Relaxed surfaces of Ti2Zn3Cu (P63/mmc)

Miller indices refer to the conventional cell with roughly a = 5.0 Å, c = 8.0 Å. A slab's termination, or an adsorbate's site, needn't be the most stable one. Unless it was free, the lattice is the bulk crystal's, which may come from another functional.

A (10-10) slab (6 Cu, 12 Ti and 18 Zn atoms, net moment 16.5 μB), relaxed in r2SCAN:
36
Lattice="4.986 0 0 0 8.0161 0 0 0 26.2565" pbc="T T F"
Zn 2.493 6.012 7.292
Ti 0 4.563 7.632
Ti 0 7.461 7.632
Zn 1.212 2.004 7.987
Zn 3.774 2.004 7.987
Cu 2.493 0.021 8.763
Cu 2.493 3.987 8.763
Zn 1.25 6.012 9.595
Zn 3.736 6.012 9.595
Ti 0 0.477 10.226
Zn 2.493 2.004 10.243
Ti 0 3.531 10.226
Ti 2.493 4.524 11.688
Zn 0 6.012 11.696
Ti 2.493 7.5 11.688
Zn 1.265 2.004 12.378
Zn 3.721 2.004 12.378
Cu 0 0 13.128
Cu 0 4.008 13.128
Zn 1.265 6.012 13.879
Zn 3.721 6.012 13.879
Ti 2.493 0.516 14.568
Zn 0 2.004 14.56
Ti 2.493 3.492 14.568
Ti 0 4.485 16.031
Zn 2.493 6.012 16.013
Ti 0 7.539 16.031
Zn 1.25 2.004 16.662
Zn 3.736 2.004 16.662
Cu 2.493 4.029 17.494
Cu 2.493 7.995 17.494
Zn 1.212 6.012 18.27
Zn 3.774 6.012 18.27
Ti 0 0.555 18.625
Ti 0 3.453 18.625
Zn 2.493 2.004 18.965

A (10-10) slab (6 Cu, 12 Ti and 18 Zn atoms, net moment 18.2 μB), relaxed in r2SCAN:
36
Lattice="4.986 0 0 0 8.0161 0 0 0 27.6539" pbc="T T F"
Cu 0 4.026 7.716
Zn 1.249 6.117 8.044
Zn 3.737 6.117 8.044
Zn 0 1.816 8.658
Ti 2.493 3.48 8.827
Ti 2.493 0.488 8.948
Ti 0 4.514 10.226
Zn 2.493 6.006 10.209
Ti 0 7.514 10.247
Zn 1.216 2.004 10.91
Zn 3.77 2.004 10.91
Cu 2.493 0 11.695
Cu 2.493 4.006 11.663
Zn 1.227 6.011 12.406
Zn 3.759 6.011 12.406
Ti 0 0.522 13.11
Zn 2.493 2.01 13.119
Ti 0 3.488 13.097
Ti 2.493 4.53 14.544
Zn 0 6.018 14.534
Ti 2.493 7.496 14.557
Zn 1.266 2.003 15.248
Zn 3.719 2.003 15.248
Cu 0 4.008 15.959
Cu 0 8.014 15.991
Zn 1.277 6.012 16.744
Zn 3.709 6.012 16.744
Ti 2.493 0.506 17.428
Zn 0 1.998 17.444
Ti 2.493 3.506 17.407
Ti 0 4.496 18.706
Ti 0 7.489 18.827
Zn 2.493 5.824 18.996
Zn 1.244 2.109 19.61
Zn 3.742 2.109 19.61
Cu 2.493 0.017 19.937

A (20-21) slab (10 Cu, 20 Ti and 30 Zn atoms, net moment 29.9 μB), relaxed in r2SCAN with the first 20 atoms held:
60
Lattice="4.986 0 0 2.493 16.6035 0 0 0 24.6422" pbc="T T F"
Ti 4.986 6.495 10.557
Cu 2.493 2.747 11.038
Ti 2.493 15.603 11.519
Zn 2.493 0.432 11.927
Zn 3.758 8.742 11.897
Zn 6.214 8.742 11.897
Ti 4.986 11.359 11.867
Cu 2.493 6.617 12.08
Zn 2.493 12.802 12.234
Ti 4.986 1.876 12.294
Zn 1.228 4.492 12.264
Zn 3.758 4.492 12.264
Ti 4.986 14.235 12.642
Cu 2.493 10.487 13.123
Ti 4.986 6.74 13.604
Ti 2.493 2.495 13.952
Zn 2.493 8.173 14.012
Zn 3.758 16.483 13.981
Zn 6.214 16.483 13.981
Cu 2.493 14.358 14.165
Ti 2.493 0.118 7.559
Zn 4.986 1.551 7.635
Zn 3.717 9.842 7.727
Zn 6.255 9.842 7.727
Ti 2.493 12.456 7.912
Zn 4.986 13.983 7.925
Zn 1.236 5.513 8.045
Zn 3.75 5.513 8.045
Cu 4.986 7.662 8.101
Ti 2.493 2.937 8.269
Ti 2.493 15.356 8.537
Cu 4.986 11.653 8.877
Ti 2.493 7.82 9.416
Zn 1.211 1.004 9.823
Zn 3.775 1.004 9.823
Ti 4.986 3.578 9.802
Zn 4.986 9.338 9.867
Cu 4.986 15.483 10.01
Zn 2.493 5.062 10.146
Ti 2.493 10.777 10.163
Zn 3.735 13.366 10.185
Zn 6.237 13.366 10.185
Zn 4.986 3.885 14.283
Ti 4.986 9.655 14.345
Zn 3.774 12.232 14.356
Zn 6.198 12.232 14.356
Ti 2.493 5.409 14.732
Cu 4.986 1.589 15.268
Ti 4.986 14.518 15.617
Cu 4.986 5.526 16.05
Ti 2.493 10.301 15.971
Zn 1.262 7.627 16.128
Zn 3.723 7.627 16.128
Ti 2.493 0.8 16.249
Zn 2.493 15.887 16.229
Zn 1.273 3.38 16.427
Zn 3.713 3.38 16.427
Zn 4.986 11.924 16.604
Ti 2.493 13.175 16.605
Cu 4.986 9.576 16.912

A (11-20) slab (10 Cu, 20 Ti and 30 Zn atoms, net moment 29.9 μB), relaxed in r2SCAN with the first 24 atoms held:
60
Lattice="8.0161 0 0 0 8.6359 0 0 0 25.9366" pbc="T T F"
Zn 6.012 0.73 11.071
Zn 2.004 3.588 11.108
Zn 6.012 5.048 11.108
Zn 2.004 7.906 11.071
Cu 0 0 12.336
Cu 4.008 0 12.336
Zn 2.004 1.46 12.336
Ti 4.523 2.879 12.336
Ti 7.502 2.879 12.336
Ti 0.514 5.757 12.336
Ti 3.494 5.757 12.336
Zn 6.012 7.176 12.336
Zn 6.012 0.73 13.601
Zn 2.004 3.588 13.564
Zn 6.012 5.048 13.564
Zn 2.004 7.906 13.601
Ti 0.514 1.439 14.829
Ti 3.494 1.439 14.829
Zn 6.012 2.858 14.829
Cu 0 4.318 14.829
Cu 4.008 4.318 14.829
Zn 2.004 5.778 14.829
Ti 4.523 7.197 14.829
Ti 7.502 7.197 14.829
Zn 2.004 1.433 7.369
Zn 6.012 7.203 7.369
Cu 0 0 7.525
Cu 4.008 0 7.525
Ti 4.472 2.818 7.578
Ti 7.552 2.818 7.578
Ti 0.464 5.817 7.578
Ti 3.544 5.817 7.578
Zn 2.004 3.654 8.421
Zn 6.012 4.982 8.421
Zn 6.012 0.765 8.57
Zn 2.004 7.871 8.57
Cu 0 4.318 9.849
Cu 4.008 4.318 9.849
Ti 0.505 1.482 9.854
Ti 3.503 1.482 9.854
Zn 6.012 2.863 9.9
Zn 2.004 5.773 9.9
Ti 4.513 7.154 9.854
Ti 7.511 7.154 9.854
Zn 6.012 0.693 16.033
Zn 2.004 7.943 16.033
Zn 2.004 3.534 16.084
Zn 6.012 5.102 16.084
Ti 4.49 2.883 17.192
Ti 7.535 2.883 17.192
Ti 0.482 5.753 17.192
Ti 3.527 5.753 17.192
Cu 0 0 17.32
Cu 4.008 0 17.32
Zn 2.004 1.474 17.517
Zn 6.012 7.162 17.517
Zn 6.012 0.992 18.551
Zn 2.004 3.918 18.564
Zn 6.012 4.718 18.564
Zn 2.004 7.644 18.551

A (0001) slab (4 Cu, 8 Ti and 12 Zn atoms, net moment 12.6 μB), relaxed in r2SCAN with the first 8 atoms held:
24
Lattice="4.986 0 0 -2.493 4.318 0 0 0 29.2427" pbc="T T F"
Ti 2.493 1.439 12.848
Cu 0 0 13.362
Ti 0 2.879 13.877
Zn 1.265 0.73 15.366
Zn 3.721 0.73 15.366
Zn 2.493 2.858 15.366
Ti 0 2.879 16.856
Cu 0 0 17.37
Zn 1.25 0.722 7.38
Zn 3.736 0.722 7.38
Zn 2.493 2.875 7.38
Ti 0 2.879 8.814
Cu 0 0 9.38
Ti 2.493 1.439 9.847
Zn 0 1.465 11.364
Zn -1.224 3.586 11.364
Zn 1.224 3.586 11.364
Ti 2.493 1.439 17.892
Zn 0 1.458 19.38
Zn -1.23 3.589 19.38
Zn 1.23 3.589 19.38
Ti 2.493 1.439 20.827
Cu 0 0 21.438
Ti 0 2.879 21.759

A (10-11) slab (12 Cu, 24 Ti and 36 Zn atoms, net moment 34 μB), relaxed in r2SCAN:
72
Lattice="9.4402 0 0 -2.6334 9.6179 0 0 0 26.1046" pbc="T T F"
Zn 1.638 1.758 7.632
Zn -0.323 8.943 7.635
Cu 6.578 9.559 7.627
Zn 1.061 4.128 7.717
Zn 0.389 6.612 7.718
Ti 3.772 3.599 8.422
Ti 2.486 8.451 8.408
Zn 5.879 1.598 8.787
Zn 4.542 6.426 8.786
Ti 8.553 2.276 8.97
Ti 7.196 7.206 8.97
Cu 3.447 0.942 9.165
Cu 2.113 5.75 9.224
Zn -0.413 5.056 9.46
Zn 1.071 0.295 9.65
Ti 6.306 4.311 9.697
Ti 5.018 9.128 9.724
Ti 0.364 7.856 10.243
Ti 1.67 3.042 10.257
Zn 5.108 0.106 10.841
Zn 4.445 2.511 10.842
Zn 3.799 4.91 10.842
Zn 3.141 7.328 10.841
Cu 6.804 1.868 11.174
Cu 5.493 6.669 11.171
Zn -0.924 3.65 11.445
Zn -1.565 6.009 11.442
Zn -0.263 1.2 11.494
Zn -2.245 8.453 11.492
Ti 2.544 0.697 12.024
Ti 1.207 5.5 11.994
Ti 5.929 4.21 12.644
Zn 3.127 3.454 12.702
Zn 1.816 8.238 12.694
Ti 4.604 9.015 12.667
Cu 0.764 2.819 13.052
Cu -0.54 7.581 13.052
Ti 5.059 1.386 13.438
Zn 7.848 2.162 13.41
Zn 6.536 6.946 13.402
Ti 3.735 6.19 13.46
Ti 0.313 0.085 14.081
Ti -0.984 4.9 14.111
Zn 2.468 1.947 14.613
Zn 0.487 9.2 14.61
Zn 1.788 4.391 14.663
Zn 1.147 6.751 14.659
Cu 4.17 3.731 14.934
Cu 2.86 8.532 14.93
Zn 7.189 0.676 15.264
Zn 6.522 3.072 15.263
Zn 5.864 5.49 15.262
Zn 5.219 7.889 15.262
Ti -1.447 7.358 15.847
Ti -0.141 2.544 15.862
Ti 4.646 1.272 16.381
Ti 3.358 6.09 16.408
Zn 1.786 0.487 16.455
Zn 0.637 5.344 16.645
Cu 7.551 4.65 16.881
Cu 6.216 9.458 16.94
Ti 2.467 3.194 17.134
Ti 1.11 8.124 17.135
Zn 5.122 3.974 17.319
Zn 3.785 8.802 17.317
Ti 7.177 1.949 17.697
Ti 5.891 6.801 17.682
Zn -0.166 3.788 18.387
Zn -0.838 6.272 18.388
Cu 3.085 0.841 18.478
Zn 0.546 1.457 18.47
Zn -1.414 8.642 18.472

A (11-22) slab (10 Cu, 20 Ti and 30 Zn atoms, net moment 29.9 μB), relaxed in r2SCAN:
60
Lattice="8.6359 0 0 0 9.4402 0 0 0 25.2845" pbc="T T F"
Zn 2.849 0.399 7.468
Zn 3.436 4.477 8.346
Zn 5.028 9.12 8.297
Zn 0.692 9.171 8.301
Ti 7.196 1.636 8.365
Zn 8.038 4.409 8.363
Ti 5.731 6.356 8.357
Cu 4.312 2.028 8.495
Cu 0.036 6.7 8.548
Ti 1.426 2.447 8.808
Ti 2.898 7.225 8.791
Zn 5.781 3.804 9.343
Zn 7.168 8.507 9.378
Ti 2.853 0.319 10.315
Ti 1.444 5.039 10.251
Cu 8.615 0.761 10.536
Zn 7.895 3.157 10.524
Cu 4.338 5.489 10.518
Zn 5.045 7.903 10.509
Zn 3.582 3.146 10.559
Zn 0.745 7.876 10.558
Ti 5.764 1.235 10.746
Ti 7.172 5.944 10.741
Zn 1.458 2.464 11.619
Zn 2.86 7.17 11.611
Ti 5.759 3.745 12.338
Ti 7.194 8.452 12.35
Zn 3.59 1.823 12.628
Cu 0 4.173 12.642
Zn 0.729 6.543 12.616
Cu 4.318 8.894 12.642
Zn 7.907 1.804 12.668
Zn 5.046 6.524 12.657
Ti 2.877 4.602 12.947
Ti 1.442 9.335 12.934
Zn 5.776 1.176 13.674
Zn 7.178 5.883 13.665
Ti 1.464 2.403 14.544
Ti 2.872 7.112 14.539
Zn 7.891 0.47 14.727
Zn 5.054 5.2 14.725
Cu 0.021 7.585 14.748
Zn 3.591 0.444 14.775
Cu 4.298 2.858 14.767
Zn 0.741 5.19 14.761
Ti 7.192 3.308 15.034
Ti 5.783 8.028 14.97
Zn 2.854 4.543 15.941
Zn 1.468 9.28 15.906
Ti 5.738 1.122 16.494
Ti 7.21 5.9 16.476
Cu 8.6 1.647 16.736
Cu 4.324 6.319 16.79
Ti 2.905 1.991 16.928
Zn 0.598 3.938 16.921
Zn 5.2 3.869 16.938
Ti 1.44 6.71 16.92
Zn 7.944 8.616 16.983
Zn 3.608 8.667 16.988
Zn 5.787 7.948 17.816

A (21-30) slab (14 Cu, 28 Ti and 42 Zn atoms, net moment 39.1 μB), relaxed in r2SCAN:
84
Lattice="8.0161 0 0 0 13.1916 0 0 0 27.2519" pbc="T T F"
Zn 6.012 10.089 7.398
Zn 2.004 8.347 7.712
Zn 2.004 10.887 8.353
Ti 4.545 12.207 8.456
Ti 7.479 12.207 8.456
Cu 0.002 9.447 8.743
Cu 4.006 9.447 8.743
Zn 6.012 1.452 8.93
Zn 6.012 7.973 8.939
Zn 2.004 13.182 9.187
Ti 0.526 6.706 9.43
Ti 3.482 6.706 9.43
Zn 6.012 10.35 9.935
Ti 4.553 3.706 10.012
Ti 7.471 3.706 10.012
Zn 2.004 2.391 10.053
Zn 2.004 9.009 10.165
Cu 0.019 0.955 10.338
Cu 3.989 0.955 10.338
Zn 6.012 6.04 10.422
Zn 2.004 4.716 10.687
Zn 6.012 12.716 10.716
Ti 0.484 11.323 10.896
Ti 3.524 11.323 10.896
Ti 4.511 8.449 11.431
Ti 7.513 8.449 11.431
Zn 6.012 1.89 11.51
Zn 2.004 7.096 11.749
Zn 2.004 0.466 11.754
Cu 4.01 5.643 11.957
Cu 8.014 5.643 11.957
Zn 6.012 4.237 12.323
Zn 6.012 10.835 12.284
Ti 0.496 2.838 12.516
Ti 3.512 2.838 12.516
Zn 2.004 9.426 12.537
Ti 4.524 0.017 13.09
Ti 7.5 0.017 13.09
Zn 6.012 6.613 13.053
Zn 2.004 5.151 13.314
Zn 2.004 11.811 13.348
Cu 0 10.365 13.626
Cu 4.008 10.365 13.626
Zn 6.012 2.387 13.938
Zn 6.012 8.919 13.904
Zn 2.004 0.925 14.199
Ti 0.516 7.521 14.162
Ti 3.492 7.521 14.162
Ti 4.504 4.7 14.736
Ti 7.52 4.7 14.736
Zn 6.012 11.304 14.715
Zn 2.004 3.301 14.929
Zn 2.004 9.895 14.968
Cu 0.002 1.895 15.295
Cu 4.006 1.895 15.295
Zn 6.012 0.442 15.503
Zn 6.012 7.072 15.498
Zn 2.004 5.648 15.742
Ti 0.503 12.281 15.821
Ti 3.505 12.281 15.821
Ti 4.492 9.406 16.356
Ti 7.532 9.406 16.356
Zn 2.004 8.014 16.536
Zn 6.012 2.822 16.565
Zn 2.004 1.498 16.83
Cu 4.027 6.583 16.914
Cu 7.997 6.583 16.914
Zn 6.012 11.72 17.087
Ti 0.545 3.832 17.24
Ti 3.463 3.832 17.24
Zn 6.012 5.147 17.199
Zn 2.004 10.38 17.317
Ti 4.534 0.832 17.822
Ti 7.49 0.832 17.822
Zn 6.012 7.548 18.065
Zn 2.004 6.086 18.322
Zn 2.004 12.756 18.313
Cu 4.01 11.283 18.508
Cu 8.014 11.283 18.508
Ti 0.537 8.522 18.796
Ti 3.471 8.522 18.796
Zn 6.012 9.843 18.899
Zn 6.012 12.383 19.539
Zn 2.004 10.64 19.854

A (11-21) slab (10 Cu, 20 Ti and 30 Zn atoms, net moment 30 μB), relaxed in r2SCAN with the first 24 atoms held:
60
Lattice="8.6359 0 0 4.318 8.3948 0 0 0 26.1776" pbc="T T F"
Ti 10.075 6.423 10.921
Cu 4.318 6.914 11.074
Ti 7.197 7.405 11.226
Zn 7.176 0.433 11.669
Zn 3.588 4.625 11.686
Zn 7.906 4.636 11.651
Ti 2.879 1.855 12.111
Cu 8.636 2.347 12.264
Ti 5.757 2.838 12.417
Zn 5.048 0.068 12.842
Zn 0.73 0.057 12.876
Zn 10.096 4.26 12.859
Ti 5.757 5.683 13.301
Cu 8.636 6.174 13.454
Ti 11.515 6.665 13.607
Zn 3.588 3.895 14.032
Zn 7.176 8.087 14.049
Zn 7.906 3.885 14.067
Ti 7.197 1.115 14.492
Cu 4.318 1.606 14.644
Ti 1.439 2.098 14.797
Zn 5.778 3.52 15.239
Zn 5.048 7.723 15.222
Zn 9.366 7.712 15.257
Ti 2.809 3.295 7.62
Cu 8.629 3.714 7.764
Ti 5.815 4.207 7.907
Zn 9.246 1.439 8.04
Zn 5.153 1.54 8.017
Zn 10.084 5.724 8.099
Ti 5.775 7.157 8.732
Cu 8.71 7.636 8.77
Ti 11.499 8.104 8.957
Zn 3.648 5.425 9.12
Zn 2.861 1.123 9.222
Zn 7.866 5.422 9.25
Ti 7.168 2.587 9.744
Cu 4.301 3.081 9.902
Ti 10.131 3.557 10.033
Zn 0.731 0.819 10.46
Zn 5.046 0.827 10.52
Zn 5.777 4.991 10.536
Ti 10.095 4.955 15.727
Cu 4.292 5.449 15.826
Ti 7.171 5.929 15.957
Zn 3.537 3.128 16.428
Zn 7.944 3.168 16.377
Zn 11.482 7.377 16.495
Ti 2.886 0.4 16.817
Cu 8.645 0.9 17.003
Ti 5.772 1.373 17.043
Zn 5.011 6.985 17.732
Zn 9.33 7.094 17.714
Zn 1.481 2.718 17.813
Ti 5.716 4.263 17.906
Cu 8.706 4.745 18.105
Ti 2.847 5.133 18.161
Zn 7.17 6.495 18.726
Zn 3.888 2.313 18.772
Zn 7.657 2.519 18.787

A (10-13) slab (10 Cu, 20 Ti and 30 Zn atoms, net moment 31.6 μB), relaxed in r2SCAN with the first 19 atoms held:
60
Lattice="4.986 0 0 2.493 15.2336 0 0 0 25.8605" pbc="T T F"
Zn 3.721 13.237 10.942
Zn 6.251 13.237 10.942
Ti 2.493 0.614 11.078
Zn 4.986 4.405 11.694
Cu 2.493 7.89 11.894
Zn 4.986 11.375 12.095
Ti 2.493 15.166 12.711
Zn 1.265 2.543 12.847
Zn 3.721 2.543 12.847
Ti 2.493 5.171 12.972
Cu 4.986 13.671 13.03
Ti 4.986 6.937 13.089
Zn 3.758 9.565 13.214
Zn 6.214 9.565 13.214
Ti 2.493 12.176 13.35
Zn 2.493 0.734 13.966
Cu 4.986 4.218 14.167
Zn 2.493 7.703 14.367
Ti 4.986 11.494 14.983
Cu 2.493 14.964 7.498
Zn 2.493 3.651 7.621
Zn 3.753 9.939 8.328
Zn 6.218 9.939 8.328
Ti 4.986 7.188 8.365
Cu 2.493 5.788 8.514
Zn 1.265 1.67 8.563
Zn 3.721 1.67 8.563
Ti 2.493 12.486 8.558
Ti 4.986 14.241 8.67
Ti 4.986 4.305 8.883
Zn 2.493 8.091 9.369
Cu 4.986 11.641 9.531
Zn 2.493 15.079 9.882
Ti 2.493 3.614 10.433
Zn 1.233 6.215 10.606
Zn 3.753 6.215 10.606
Cu 4.986 2.136 10.719
Ti 4.986 8.797 10.672
Ti 2.493 10.651 10.823
Zn 3.711 14.073 15.074
Zn 6.261 14.073 15.074
Ti 4.986 1.445 15.229
Cu 2.493 10.013 15.307
Ti 2.493 3.319 15.378
Zn 1.261 5.893 15.448
Zn 3.725 5.893 15.448
Ti 4.986 8.482 15.611
Zn 2.493 12.305 16.372
Cu 2.493 0.463 16.502
Zn 4.986 4.029 16.689
Ti 2.493 7.81 17.181
Ti 4.986 13.103 17.322
Zn 3.751 10.437 17.432
Zn 6.221 10.437 17.432
Ti 2.493 14.906 17.405
Cu 4.986 6.331 17.541
Zn 1.263 2.178 17.714
Zn 3.723 2.178 17.714
Ti 2.493 4.918 17.69
Zn 4.986 8.48 18.418
